Relaxed crystal structures

Ti2ON2 (Cmc21), relaxed in r2SCAN+rVV10:
{"group": "Cmc2_1", "cell": {"a": 10.037, "b": 5.983, "c": 5.397}, "sites": [["Ti", "8b", 0.1768, 0.1577, 0], ["O", "4a", 0, 0.2073, 0.0399], ["N", "8b", 0.2224, 0.1129, 0.6615]]}

Sr2OF2 (P42/mcm), relaxed in r2SCAN+rVV10:
{"group": "P4_2/mcm", "cell": {"a": 5.899, "c": 5.967}, "sites": [["Sr", "4i", 0.2083, 0.2083, 0], ["O", "2b", 0, 0, 0.25], ["F", "4e", 0, 0.5, 0.25]]}
